Tetragonal AgGa2AsTe2 from first principles

AgGa2AsTe2 was built from AgIn2AsTe2 (I-4m2; itself a constructed crystal) by replacing In by Ga.

Method
We optimised the atoms and lattice with plane-wave r2SCAN in our DFT code, keeping the symmetry. For comparison we relaxed it with the hybrid HSE06 (our DFT code), PBEsol (our DFT code) and r2SCAN+SOC (our DFT code).

Computing times, on virtual CPUs of a shared AMD EPYC server
Method | k-points | One run
r2SCAN (our DFT code) | 9×9×9 | 2.3 min on 1 CPU
PBEsol (our DFT code) | 9×9×9 | 77 s on 1 CPU
mBEEF (VASP) | 9×9×9 | not given
r2SCAN+SOC (our DFT code) | 9×9×9 | 1.9 min on 2 CPUs
HSE06 (our DFT code) | 9×9×9 | 58 s on 16 CPUs
One run is the wall time to compute the 6-atom cell from scratch, at fixed geometry with those k-points, plus any analysis of its bands, orbitals and charges, which differs between methods.

Structure
The crystal is tetragonal (I-4m2). Its primitive cell in JSON:
{"lattice_angstrom": [[0.0, -4.1907, 0.0], [-4.1907, 0.0, 0.0], [2.0954, -2.0954, -9.5258]], "species": ["As", "Ag", "Ga", "Ga", "Te", "Te"], "fractional": [[0.25, 0.25, 0.5], [0.0, 0.0, 0.0], [0.3214, 0.6786, 0.3572], [0.6786, 0.3214, 0.6428], [0.5946, 0.9054, 0.8107], [0.9054, 0.5946, 0.1893]]}

Ga has 2 As at 2.50 and 2 Te at 2.64 Å; Ag has 4 Te at 2.76 Å.

Properties
Property | r2SCAN | HSE06 | PBEsol | r2SCAN+SOC
Band gap (eV) | 0.24 | 0.65 | 0.00 | 0.08
Formation energy (eV/atom) | −0.342 | −0.385 | −0.222 | −0.336
Volume per atom (Å³) | 27.88 | 28.05 | 27.34 | 27.90
Bulk modulus (GPa) | n/a | n/a | 54 | n/a
Harmonic-mean electron mass (m_e) | n/a | 0.065 | n/a | n/a
Harmonic-mean hole mass (m_e) | n/a | 0.16 | n/a | n/a

The r2SCAN gap is so narrow that the bands may be crossed or inverted.

Stability
At 0 K, r2SCAN finds no imaginary vibration at the zone centre.